Relaxed crystal structures

Ca2AsI (R-3m), relaxed in PBE:
{"group": "R-3m", "cell": {"a": 4.399, "c": 22.515}, "sites": [["Ca", "6c", 0, 0, 0.2691], ["As", "3a", 0, 0, 0], ["I", "3b", 0, 0, 0.5]]}

NaCaBi (P4/nmm), relaxed in PBE:
{"group": "P4/nmm", "origin": 2, "cell": {"a": 5.246, "c": 8.029}, "sites": [["Ca", "2a", 0.75, 0.25, 0], ["Bi", "2c", 0.25, 0.25, 0.2322], ["Na", "2c", 0.25, 0.25, 0.6275]]}

Ca2HgSn (Fm-3m), relaxed in PBE:
{"group": "Fm-3m", "cell": {"a": 7.699}, "sites": [["Ca", "8c", 0.25, 0.25, 0.25], ["Hg", "4a", 0, 0, 0], ["Sn", "4b", 0.5, 0.5, 0.5]]}

Ca3LaBi3 (R3c), relaxed in PBE:
{"group": "R3c", "cell": {"a": 13.867, "c": 8.43}, "sites": [["La", "6a", 0, 0, 0.14], ["Ca", "18b", 0.2166, 0.9291, 0.2879], ["Bi", "18b", 0.8325, 0.0417, 0.4172]]}

Ca2HgPb (Fm-3m), relaxed in PBE:
{"group": "Fm-3m", "cell": {"a": 7.756}, "sites": [["Ca", "8c", 0.25, 0.25, 0.25], ["Hg", "4a", 0, 0, 0], ["Pb", "4b", 0.5, 0.5, 0.5]]}
